Relaxed point defects in SmVO4 (I41/amd)

Each is one defect in a periodic cell, named by the atoms that it adds and removes. Nearby atoms may have rearranged, and its site needn't be the most stable one. Unless it was free, the lattice is the bulk crystal's, which may come from another functional.

N in place of one O atom (NO31Sm8V8, charge +1, atomic moments summing to 1.4 μB), loosely relaxed in r2SCAN:
48
Lattice="0 7.2706 -6.3699 7.2706 0 -6.3699 -7.2706 0 -6.3699" pbc="T T T"
O -1.315 5.497 -16.277
O 1.312 5.496 -16.276
V -0.002 5.485 -15.173
O -3.634 6.769 -14.639
O 3.63 6.77 -14.64
O -0.002 4.15 -14.093
O -0.002 6.801 -14.07
Sm 0.001 1.86 -13.634
V -3.629 5.446 -13.547
V 3.628 5.447 -13.547
O -4.958 5.437 -12.46
O 4.957 5.439 -12.458
O 2.307 5.458 -12.45
O -2.309 5.457 -12.449
Sm -0.001 5.475 -11.981
O 0.002 3.147 -11.508
N 0 0.414 -11.23
O -3.622 3.126 -10.846
O 3.623 3.127 -10.846
Sm -3.631 5.444 -10.361
Sm 3.628 5.444 -10.362
V 0 2.017 -10.244
O -1.315 5.461 -9.869
O 1.312 5.453 -9.87
O -1.333 1.916 -9.224
O 1.333 1.912 -9.224
V -0.001 5.471 -8.773
Sm -3.675 1.811 -8.737
Sm 3.675 1.81 -8.739
O -3.661 4.122 -8.269
O 3.664 4.122 -8.269
O -0.003 4.107 -7.721
O 0.001 6.781 -7.643
Sm 0 1.801 -7.111
O -2.336 1.804 -6.66
O 2.336 1.809 -6.662
O -5.007 1.778 -6.637
O 5.007 1.774 -6.635
V -3.656 1.803 -5.561
V 3.655 1.803 -5.562
Sm -0.001 5.319 -5.638
O 0.004 0.472 -5.079
O -0.001 3.099 -5.092
O -3.65 0.494 -4.457
O 3.647 0.494 -4.457
V 0 1.789 -3.993
O -1.316 1.807 -2.899
O 1.317 1.809 -2.899
